Relaxed surfaces of Ti3Se4 (P63/m)

Miller indices refer to the conventional cell with roughly a = 9.9 Å, c = 3.6 Å. A slab's termination, or an adsorbate's site, needn't be the most stable one. Unless it was free, the lattice is the bulk crystal's, which may come from another functional.

A (11-20) slab with H added as an adsorbate (HSe32Ti24), relaxed in RPBE with the first 30 atoms held:
57
Lattice="7.2154 0 0 0 17.3644 0 0 0 24.7296" pbc="T T F"
Se 0.902 11.439 5.953
Se 4.51 11.439 5.953
Se 0.902 8.021 6.987
Se 4.51 8.021 6.987
Ti 2.706 9.866 7.069
Ti 6.313 9.866 7.069
Se 0.902 3.405 7.318
Se 4.51 3.405 7.318
Ti 2.706 12.787 7.439
Ti 6.313 12.787 7.439
Se 0.902 14.554 8.032
Se 4.51 14.554 8.032
Ti 0.902 5.706 8.167
Ti 4.51 5.706 8.167
Ti 2.706 3.28 9.194
Ti 6.313 3.28 9.194
Se 2.706 11.034 9.276
Se 6.313 11.034 9.276
Se 2.706 0.464 9.393
Se 6.313 0.464 9.393
Se 2.706 5.812 9.875
Se 6.313 5.812 9.875
Ti 0.902 12.814 9.94
Ti 4.51 12.814 9.94
Ti 0.902 16.226 10.333
Ti 4.51 16.226 10.333
Se 0.902 2.965 11.141
Se 4.51 2.965 11.141
Se 2.706 14.4 11.089
Se 6.313 14.4 11.089
Ti 2.713 1.147 11.89
Ti 6.306 1.147 11.89
Ti 2.707 4.531 12.292
Ti 6.312 4.531 12.292
Se 0.902 11.614 12.297
Se 4.51 11.593 12.548
Se 0.902 16.92 12.83
Se 4.51 16.909 12.832
Se 0.902 6.296 12.971
Se 4.51 6.297 12.97
Ti 0.902 14.164 13.005
Ti 4.51 14.12 13.063
Se 2.708 2.779 14.189
Se 6.311 2.779 14.189
Ti 2.49 11.718 14.177
Ti 6.529 11.718 14.177
Ti 0.902 4.535 14.8
Ti 4.51 4.539 14.802
Se 2.691 14.071 14.9
Se 6.328 14.071 14.9
Se 2.709 9.253 15.131
Se 6.31 9.253 15.131
H 0.902 11.542 15.119
Ti 0.902 7.452 15.183
Ti 4.51 7.452 15.18
Se 2.704 5.86 16.295
Se 6.315 5.86 16.295
